Relaxed structures: Fm-3m NaI(100) on Fm-3m PbSe(100)

1 cell of NaI(100) on 1 of PbSe(100), with [01-1] along [011]; the film is strained by −3.7% and −3.7% in the plane and +1.9% along its normal. The learned potential PET-MAD placed the film on the substrate, for up to three pairs of terminations. DFT then relaxed up to 6 Å on each side of the interface, with the rest of the substrate held and the rest of the film rigid, and the same atoms of each slab alone.

The interface (6 I, 6 Na, 8 Pb and 8 Se atoms), relaxed in r2SCAN+rVV10:
28
Lattice="4.3452 0 0 0 4.3452 0 0 0 56" pbc="T T F"
Se 4.343 4.338 7.537
Pb 2.167 2.171 7.558
Pb 4.342 0 10.435
Se 2.168 2.169 10.442
Se 0 0 13.644
Pb 2.173 2.173 13.644
Pb 0 0 16.716
Se 2.173 2.173 16.716
Se 0 0 19.789
Pb 2.173 2.173 19.789
Pb 0 0 22.861
Se 2.173 2.173 22.861
Se 4.343 4.334 25.944
Pb 2.17 2.161 25.991
Pb 4.341 4.329 28.909
Se 2.17 2.157 29.008
Na 2.167 2.142 32.071
I 4.339 4.314 32.288
I 2.166 2.133 35.443
Na 4.338 4.306 35.538
Na 2.164 2.13 38.729
I 4.337 4.302 38.729
I 2.164 2.13 41.979
Na 4.337 4.302 41.979
I 4.339 4.301 45.177
Na 2.168 2.129 45.257
Na 0 4.304 48.3
I 2.172 2.131 48.526

The strained slab of Fm-3m NaI(100) alone (6 I and 6 Na atoms), relaxed in r2SCAN+rVV10:
12
Lattice="4.3452 0 0 0 4.3452 0 0 0 30.24" pbc="T T F"
I 4.34 4.293 6.952
Na 2.168 2.121 7.175
Na 4.337 4.293 10.205
I 2.163 2.121 10.294
Na 2.162 2.122 13.491
I 4.334 4.294 13.491
I 2.162 2.122 16.741
Na 4.334 4.294 16.741
I 4.336 4.293 19.939
Na 2.165 2.121 20.019
Na 4.343 4.296 23.062
I 2.17 2.122 23.288
